Relaxed surfaces of AgI (P4/nmm)

Miller indices refer to the conventional cell with roughly a = 4.5 Å, c = 6.1 Å. A slab's termination, or an adsorbate's site, needn't be the most stable one. Unless it was free, the lattice is the bulk crystal's, which may come from another functional.

A (001) slab (4 Ag and 4 I atoms), relaxed in r2SCAN+rVV10:
8
Lattice="4.3943 0 0 0 4.3943 0 0 0 24.5864" pbc="T T F"
I 2.197 0 7.165
Ag 0 0 9.055
Ag 2.197 2.197 9.055
I 0 2.197 10.931
I 2.197 0 13.655
Ag 0 0 15.532
Ag 2.197 2.197 15.532
I 0 2.197 17.422

A (103) slab (14 Ag and 14 I atoms), relaxed in r2SCAN+rVV10:
28
Lattice="4.3943 0 0 0 14.6702 0 0 0 28.3735" pbc="T T F"
I 0 14.653 7.144
Ag 0 2.404 8.54
Ag 2.197 0.679 8.955
I 0 10.739 9.107
I 2.197 3.748 9.437
Ag 0 13.516 9.863
Ag 2.197 11.53 10.818
I 0 6.821 11.034
I 2.197 14.331 11.579
Ag 0 9.587 11.786
Ag 2.197 7.584 12.76
I 0 2.869 12.971
I 2.197 10.409 13.463
Ag 0 5.664 13.694
Ag 2.197 3.657 14.679
I 0 13.582 14.91
I 2.197 6.453 15.403
Ag 0 1.738 15.614
Ag 2.197 14.405 16.587
I 0 9.661 16.794
I 2.197 2.5 17.339
Ag 0 12.462 17.555
Ag 2.197 10.476 18.51
I 0 5.574 18.937
I 2.197 13.252 19.267
Ag 0 8.642 19.418
Ag 2.197 6.917 19.834
I 2.197 9.339 21.229

A (102) slab (12 Ag and 12 I atoms), relaxed in r2SCAN+rVV10:
24
Lattice="4.3943 0 0 0 10.8934 0 0 0 29.1091" pbc="T T F"
I 0 7.978 7.159
Ag 0 10.601 8.113
I 2.197 1.193 8.746
Ag 2.197 8.971 8.823
I 0 4.493 9.748
Ag 0 7.346 10.047
Ag 2.197 5.549 11.295
I 2.197 8.445 11.59
I 0 0.927 12.371
Ag 0 3.789 12.561
Ag 2.197 1.993 13.919
I 2.197 4.887 14.093
I 0 8.294 15.016
Ag 0 0.296 15.19
Ag 2.197 9.393 16.548
I 2.197 1.362 16.738
I 0 4.737 17.519
Ag 0 7.633 17.814
Ag 2.197 5.836 19.062
I 2.197 8.688 19.361
Ag 0 4.21 20.286
I 0 1.095 20.364
Ag 2.197 2.581 20.996
I 2.197 5.203 21.95
